Relaxed crystal structures

Pd2IrTe3 (Pnma), relaxed in r2SCAN:
{"group": "Pnma", "cell": {"a": 5.731, "b": 4.145, "c": 21.572}, "sites": [["Ir", "4c", 0.0025, 0.25, 0.083], ["Pd", "4c", 0.0032, 0.25, 0.4198], ["Pd", "4c", -0.0031, 0.25, 0.7472], ["Te", "4c", 0.2439, 0.25, 0.1924], ["Te", "4c", 0.276, 0.25, 0.5276], ["Te", "4c", 0.2277, 0.25, 0.8629]]}

Pd2IrSbTe2 (Pnma), relaxed in r2SCAN:
{"group": "Pnma", "cell": {"a": 5.634, "b": 4.082, "c": 22.026}, "sites": [["Ir", "4c", -0.0175, 0.25, 0.0857], ["Pd", "4c", -0.0136, 0.25, 0.4394], ["Pd", "4c", 0.0342, 0.25, 0.7356], ["Te", "4c", 0.1787, 0.25, 0.1967], ["Sb", "4c", 0.3035, 0.25, 0.5302], ["Te", "4c", 0.2869, 0.25, 0.8706]]}

IrPd2Sb3 (Pnma), relaxed in r2SCAN:
{"group": "Pnma", "cell": {"a": 5.583, "b": 4.097, "c": 21.271}, "sites": [["Ir", "4c", -0.009, 0.25, 0.0869], ["Pd", "4c", -0.0085, 0.25, 0.4246], ["Pd", "4c", 0.0109, 0.25, 0.7435], ["Sb", "4c", 0.2319, 0.25, 0.194], ["Sb", "4c", 0.285, 0.25, 0.5285], ["Sb", "4c", 0.2506, 0.25, 0.8628]]}

Pd2IrSiTe2 (Pnma), relaxed in r2SCAN:
{"group": "Pnma", "cell": {"a": 5.473, "b": 3.793, "c": 22.399}, "sites": [["Ir", "4c", -0.0019, 0.25, 0.0763], ["Pd", "4c", -0.0077, 0.25, 0.4533], ["Pd", "4c", 0.0254, 0.25, 0.7307], ["Te", "4c", 0.1595, 0.25, 0.1938], ["Si", "4c", 0.3386, 0.25, 0.5248], ["Te", "4c", 0.3218, 0.25, 0.8801]]}

Pd2IrAsTe2 (Pnma), relaxed in r2SCAN:
{"group": "Pnma", "cell": {"a": 5.666, "b": 3.879, "c": 21.867}, "sites": [["Ir", "4c", -0.008, 0.25, 0.0803], ["Pd", "4c", -0.0162, 0.25, 0.4501], ["Pd", "4c", 0.0272, 0.25, 0.7312], ["Te", "4c", 0.1677, 0.25, 0.1949], ["As", "4c", 0.3168, 0.25, 0.5272], ["Te", "4c", 0.3013, 0.25, 0.8781]]}

Pd2GeIrTe2 (Pnma), relaxed in r2SCAN:
{"group": "Pnma", "cell": {"a": 5.51, "b": 3.887, "c": 22.158}, "sites": [["Ir", "4c", -0.0107, 0.25, 0.0815], ["Pd", "4c", -0.0124, 0.25, 0.4504], ["Pd", "4c", 0.0257, 0.25, 0.7325], ["Te", "4c", 0.1696, 0.25, 0.1943], ["Ge", "4c", 0.3272, 0.25, 0.5279], ["Te", "4c", 0.3133, 0.25, 0.8785]]}

Pd2IrSbTe2 (Pnma), relaxed in PBEsol:
{"group": "Pnma", "cell": {"a": 5.529, "b": 4.087, "c": 21.819}, "sites": [["Ir", "4c", -0.0166, 0.25, 0.0861], ["Pd", "4c", -0.0132, 0.25, 0.4369], ["Pd", "4c", 0.0307, 0.25, 0.7372], ["Te", "4c", 0.1865, 0.25, 0.1965], ["Sb", "4c", 0.2997, 0.25, 0.5301], ["Te", "4c", 0.2826, 0.25, 0.8688]]}

IrPd2Sb2Te (Pnma), relaxed in r2SCAN:
{"group": "Pnma", "cell": {"a": 5.596, "b": 4.131, "c": 21.483}, "sites": [["Ir", "4c", -0.0095, 0.25, 0.0854], ["Pd", "4c", -0.0076, 0.25, 0.4279], ["Pd", "4c", 0.0124, 0.25, 0.7411], ["Te", "4c", 0.2201, 0.25, 0.1939], ["Sb", "4c", 0.2872, 0.25, 0.5284], ["Sb", "4c", 0.2545, 0.25, 0.8654]]}

IrPd2BiSbTe (Pnma), relaxed in PBEsol:
{"group": "Pnma", "cell": {"a": 5.56, "b": 4.11, "c": 21.853}, "sites": [["Ir", "4c", -0.0066, 0.25, 0.0833], ["Pd", "4c", -0.0056, 0.25, 0.4318], ["Pd", "4c", -0.0168, 0.25, 0.746], ["Bi", "4c", 0.2588, 0.25, 0.1899], ["Sb", "4c", 0.289, 0.25, 0.5285], ["Te", "4c", 0.2356, 0.25, 0.8616]]}

Pd2RhSbTe2 (Pnma), relaxed in PBEsol:
{"group": "Pnma", "cell": {"a": 5.553, "b": 4.039, "c": 21.805}, "sites": [["Rh", "4c", -0.0168, 0.25, 0.0867], ["Pd", "4c", -0.0125, 0.25, 0.4376], ["Pd", "4c", 0.0306, 0.25, 0.737], ["Te", "4c", 0.1862, 0.25, 0.1961], ["Sb", "4c", 0.3006, 0.25, 0.5298], ["Te", "4c", 0.2876, 0.25, 0.8698]]}

Pd2RhTe3 (Pnma), relaxed in r2SCAN:
{"group": "Pnma", "cell": {"a": 5.747, "b": 4.123, "c": 21.471}, "sites": [["Rh", "4c", 0.0003, 0.25, 0.0829], ["Pd", "4c", 0.0015, 0.25, 0.4193], ["Pd", "4c", -0.0011, 0.25, 0.748], ["Te", "4c", 0.2444, 0.25, 0.192], ["Te", "4c", 0.2702, 0.25, 0.5276], ["Te", "4c", 0.2345, 0.25, 0.8632]]}

Pd2RhSbTe2 (Pnma), relaxed in r2SCAN:
{"group": "Pnma", "cell": {"a": 5.706, "b": 4.056, "c": 21.779}, "sites": [["Pd", "4c", -0.0166, 0.25, 0.0865], ["Pd", "4c", -0.0137, 0.25, 0.4332], ["Rh", "4c", 0.0668, 0.25, 0.7433], ["Te", "4c", 0.174, 0.25, 0.2006], ["Sb", "4c", 0.2851, 0.25, 0.5282], ["Te", "4c", 0.309, 0.25, 0.8595]]}

BiPd2RhTe2 (Pnma), relaxed in PBEsol:
{"group": "Pnma", "cell": {"a": 5.577, "b": 4.16, "c": 21.621}, "sites": [["Rh", "4c", -0.0016, 0.25, 0.0895], ["Pd", "4c", 0.0002, 0.25, 0.415], ["Pd", "4c", -0.0057, 0.25, 0.7471], ["Te", "4c", 0.2462, 0.25, 0.1948], ["Bi", "4c", 0.2662, 0.25, 0.5265], ["Te", "4c", 0.2349, 0.25, 0.8625]]}

IrPd2Sb2Te (Pnma), relaxed in r2SCAN:
{"group": "Pnma", "cell": {"a": 5.595, "b": 4.072, "c": 21.818}, "sites": [["Ir", "4c", -0.0118, 0.25, 0.0866], ["Pd", "4c", -0.0115, 0.25, 0.4355], ["Pd", "4c", 0.0257, 0.25, 0.7386], ["Sb", "4c", 0.1983, 0.25, 0.196], ["Sb", "4c", 0.2979, 0.25, 0.5298], ["Te", "4c", 0.2712, 0.25, 0.8662]]}

Pd2RhTe2Se (Pnma), relaxed in PBEsol:
{"group": "Pnma", "cell": {"a": 5.592, "b": 3.981, "c": 21.092}, "sites": [["Rh", "4c", 0.0003, 0.25, 0.0849], ["Pd", "4c", 0.0079, 0.25, 0.4177], ["Pd", "4c", -0.0134, 0.25, 0.7446], ["Te", "4c", 0.2501, 0.25, 0.1922], ["Te", "4c", 0.2689, 0.25, 0.5288], ["Se", "4c", 0.2256, 0.25, 0.8633]]}
